Relaxed structures: Pm-3m Ca3PN(110) on I4/mmm Ca4As2O(001)

2 cells of Ca3PN(110) on 3 of Ca4As2O(001), with [001] along [010]; the film is strained by +2.3% and −3.6% in the plane and +0.1% along its normal. The learned potential PET-MAD placed the film on the substrate, for up to three pairs of terminations. DFT then relaxed up to 6 Å on each side of the interface, with the rest of the substrate held and the rest of the film rigid, and the same atoms of each slab alone.

The interface (18 As, 78 Ca, 14 N, 9 O and 14 P atoms), relaxed in r2SCAN+rVV10:
133
Lattice="4.5304 0 0 0 13.591 0 0 0 57.6" pbc="T T F"
Ca 0.002 0.004 6.541
Ca 0.002 4.535 6.541
Ca 0.002 9.065 6.541
As 2.263 2.263 6.947
As 2.263 6.793 6.947
As 2.263 11.324 6.947
O 4.53 -0.001 9.012
O 4.53 4.529 9.012
O 4.53 9.06 9.012
Ca 2.263 0 9.059
Ca 4.527 2.265 9.062
Ca 2.263 4.53 9.059
Ca 4.527 6.795 9.062
Ca 2.263 9.061 9.059
Ca 4.527 11.326 9.062
As 2.265 2.265 11.16
As 2.265 6.795 11.16
As 2.265 11.326 11.16
Ca 0 0 11.689
Ca 0 4.53 11.689
Ca 0 9.061 11.689
Ca 2.265 2.265 14.105
Ca 2.265 6.795 14.105
Ca 2.265 11.326 14.105
As 0 0 14.634
As 0 4.53 14.634
As 0 9.061 14.634
Ca 2.265 0 16.736
Ca 0 2.265 16.736
O 2.265 2.265 16.736
Ca 2.265 4.53 16.736
Ca 0 6.795 16.736
O 2.265 6.795 16.736
Ca 2.265 9.061 16.736
Ca 0 11.326 16.736
O 2.265 11.326 16.736
As 0 0 18.839
As 0 4.53 18.839
As 0 9.061 18.839
Ca 2.265 2.265 19.368
Ca 2.265 6.795 19.368
Ca 2.265 11.326 19.368
Ca 0 0 21.784
Ca 0 4.53 21.784
Ca 0 9.061 21.784
As 2.265 2.265 22.313
As 2.265 6.795 22.313
As 2.265 11.326 22.313
O 0 9.068 24.165
O 0.001 4.521 24.345
Ca 2.266 4.556 24.3
Ca 2.266 13.575 24.32
O 0.001 0 24.428
Ca 0.001 2.27 24.376
Ca 0.001 6.855 24.36
Ca 0.001 11.265 24.374
Ca 2.266 9.055 24.661
As 2.267 6.629 26.505
As 2.267 2.237 26.603
As 2.267 11.515 26.586
Ca 0.002 4.622 26.781
Ca 0.002 13.531 26.786
Ca 0.003 7.253 28.431
Ca 0.003 10.548 28.415
Ca 0.004 2.556 28.927
N 0.003 4.944 29.191
Ca 2.269 12.906 29.517
Ca 2.268 5.112 29.621
N 0.004 12.348 29.807
P 2.269 8.668 30.171
P 2.269 2.12 30.62
Ca 0.005 10.725 31.628
Ca 0.004 0.4 31.744
Ca 0.005 7.289 31.753
Ca 0.004 3.816 31.863
N 0.005 8.925 33.338
Ca 2.27 9.012 33.333
P 2.27 5.522 33.368
N 0.004 2.133 33.453
Ca 2.269 2.053 33.495
P 2.27 12.291 33.45
Ca 0.004 0.427 35.057
Ca 0.004 3.825 35.057
Ca 0.004 7.222 35.057
Ca 0.004 10.62 35.057
P 2.27 2.126 36.719
N 0.004 5.523 36.719
Ca 2.27 5.523 36.719
P 2.27 8.921 36.719
N 0.004 12.319 36.719
Ca 2.27 12.319 36.719
Ca 0.004 0.427 38.38
Ca 0.004 3.825 38.38
Ca 0.004 7.222 38.38
Ca 0.004 10.62 38.38
N 0.004 2.126 40.042
Ca 2.27 2.126 40.042
P 2.27 5.523 40.042
N 0.004 8.921 40.042
Ca 2.27 8.921 40.042
P 2.27 12.319 40.042
Ca 0.004 0.427 41.704
Ca 0.004 3.825 41.704
Ca 0.004 7.222 41.704
Ca 0.004 10.62 41.704
P 2.27 2.126 43.365
N 0.004 5.523 43.365
Ca 2.27 5.523 43.365
P 2.27 8.921 43.365
N 0.004 12.319 43.365
Ca 2.27 12.319 43.365
Ca 0.004 0.427 45.027
Ca 0.004 3.825 45.027
Ca 0.004 7.222 45.027
Ca 0.004 10.62 45.027
P 2.266 5.619 46.607
P 2.266 12.414 46.607
Ca 2.27 2.031 46.682
N 0.004 2.16 46.679
Ca 2.27 8.826 46.682
N 0.004 8.955 46.679
Ca 0.003 4.083 48.134
Ca 0.003 10.878 48.134
Ca 0.004 0.582 48.498
Ca 0.004 7.378 48.498
P 2.266 2.119 49.759
P 2.266 8.915 49.759
N 0.003 5.298 50.128
N 0.003 12.094 50.128
Ca 2.269 5.89 50.314
Ca 2.269 12.685 50.314
Ca 0 3.286 51.112
Ca 0 10.081 51.112

The strained slab of Pm-3m Ca3PN(110) alone (42 Ca, 14 N and 14 P atoms), relaxed in r2SCAN+rVV10:
70
Lattice="4.5304 0 0 0 13.591 0 0 0 35.84" pbc="T T F"
Ca 0.009 3.239 6.849
Ca 0.009 10.035 6.849
Ca 2.275 5.878 7.675
Ca 2.275 12.673 7.674
N 0.01 5.268 7.814
N 0.01 12.064 7.814
P 2.275 2.097 8.168
P 2.275 8.893 8.168
Ca 0.01 0.584 9.463
Ca 0.009 7.379 9.464
Ca 0.011 4.079 9.816
Ca 0.01 10.874 9.816
Ca 2.275 2.045 11.272
N 0.01 2.165 11.257
P 2.275 5.622 11.301
Ca 2.275 8.841 11.272
N 0.01 8.96 11.257
P 2.275 12.418 11.302
Ca 0.011 0.425 12.936
Ca 0.011 3.823 12.936
Ca 0.011 7.221 12.936
Ca 0.011 10.618 12.936
P 2.276 2.124 14.597
N 0.011 5.522 14.597
Ca 2.276 5.522 14.597
P 2.276 8.919 14.597
N 0.011 12.317 14.597
Ca 2.276 12.317 14.597
Ca 0.011 0.425 16.259
Ca 0.011 3.823 16.259
Ca 0.011 7.221 16.259
Ca 0.011 10.618 16.259
N 0.011 2.124 17.921
Ca 2.276 2.124 17.921
P 2.276 5.522 17.921
N 0.011 8.919 17.921
Ca 2.276 8.919 17.921
P 2.276 12.317 17.921
Ca 0.011 0.425 19.582
Ca 0.011 3.823 19.582
Ca 0.011 7.221 19.582
Ca 0.011 10.618 19.582
P 2.276 2.124 21.244
N 0.011 5.522 21.244
Ca 2.276 5.522 21.244
P 2.276 8.919 21.244
N 0.011 12.317 21.244
Ca 2.276 12.317 21.244
Ca 0.011 0.425 22.905
Ca 0.011 3.823 22.905
Ca 0.011 7.221 22.905
Ca 0.011 10.618 22.905
P 2.272 5.617 24.485
P 2.272 12.412 24.485
Ca 2.276 2.029 24.561
N 0.01 2.158 24.558
Ca 2.276 8.824 24.561
N 0.01 8.954 24.558
Ca 0.009 4.081 26.012
Ca 0.009 10.877 26.012
Ca 0.01 0.58 26.376
Ca 0.01 7.376 26.376
P 2.272 2.117 27.638
P 2.272 8.913 27.638
N 0.009 5.296 28.006
N 0.009 12.092 28.006
Ca 2.275 5.888 28.192
Ca 2.275 12.683 28.192
Ca 0.006 3.284 28.991
Ca 0.006 10.08 28.991
